Relaxed structures: Si0.625Ge0.375/Si0.84375Ge0.15625 on Si(001)

Each layer is strained to the substrate's lattice, and an alloy is one quasirandom cell.

A superlattice of the two layers (Ge24Si72), relaxed in r2SCAN:
96
Lattice="7.682 0 0 0 7.682 0 0 0 33.1367" pbc="T T T"
Si 0.009 0.026 0.732
Ge 3.834 0.002 0.719
Si 0.03 3.815 0.714
Ge 3.81 3.839 0.69
Si 1.894 0.005 2.115
Si 5.789 0.024 2.095
Si 1.896 3.835 2.118
Ge 5.788 3.812 2.097
Si 1.909 1.915 3.482
Si 5.773 1.894 3.499
Si 1.905 5.766 3.467
Ge 5.776 5.787 3.503
Si 3.839 1.91 4.82
Si 3.804 5.769 4.834
Si 0.002 1.912 4.873
Si 0.037 5.767 4.886
Ge 3.833 0.001 6.245
Si 0.027 3.842 6.224
Ge 3.81 3.837 6.215
Si 0.007 7.678 6.25
Si 1.894 0.022 7.63
Si 1.894 3.817 7.629
Ge 5.787 3.874 7.625
Si 5.787 7.652 7.627
Si 1.902 1.915 8.991
Ge 5.779 1.895 9.018
Ge 1.93 5.765 9.014
Si 5.753 5.788 9.042
Ge 3.803 1.913 10.402
Si 3.857 5.772 10.41
Ge 0.039 1.913 10.463
Ge 7.664 5.771 10.469
Ge 3.811 3.866 11.826
Si 0.008 0.004 11.883
Si 0.029 3.84 11.852
Ge 3.835 7.661 11.857
Si 5.784 0.024 13.24
Ge 5.787 3.816 13.232
Si 1.896 3.853 13.252
Si 1.899 7.672 13.259
Si 1.912 1.92 14.603
Si 5.769 1.899 14.639
Si 1.908 5.763 14.627
Ge 5.773 5.784 14.647
Si 0.01 1.913 15.998
Si 3.83 1.936 15.959
Si 3.81 5.747 15.993
Si 0.031 5.768 16.031
Si 3.812 3.83 17.336
Si 0.011 0.007 17.385
Ge 3.831 0.011 17.369
Si 0.029 3.834 17.356
Si 5.78 0.005 18.75
Si 1.927 3.83 18.734
Ge 5.754 3.837 18.724
Si 1.903 0.009 18.767
Si 1.919 1.926 20.121
Si 5.763 1.902 20.129
Si 1.942 5.755 20.091
Si 5.74 5.78 20.108
Si 0.002 1.921 21.483
Si 3.84 1.918 21.479
Ge 0.003 5.761 21.486
Si 3.838 5.765 21.481
Si 3.839 0.005 22.846
Si 3.843 3.836 22.841
Si 0.003 0.029 22.867
Si 7.681 3.812 22.861
Si 1.924 0.012 24.213
Si 5.758 0.011 24.215
Si 1.921 3.83 24.208
Si 5.762 3.83 24.209
Si 1.917 5.762 25.54
Si 5.766 5.758 25.545
Si 1.921 1.921 25.588
Si 5.761 1.925 25.593
Si 3.839 1.941 26.941
Ge 3.839 5.74 26.937
Si 0.003 1.918 26.959
Ge 0.002 5.764 26.956
Si 0.023 3.818 28.333
Si 3.818 3.814 28.334
Ge 3.844 0.029 28.355
Si 7.681 0.024 28.352
Si 1.896 0.01 29.726
Si 5.788 0.013 29.74
Si 1.92 3.829 29.712
Ge 5.763 3.829 29.717
Si 1.91 1.918 31.089
Si 5.774 1.901 31.129
Si 1.932 5.763 31.059
Si 5.751 5.781 31.09
Si 3.828 1.912 32.436
Si 3.833 5.771 32.432
Si 0.015 1.918 32.481
Ge 0.009 5.763 32.478
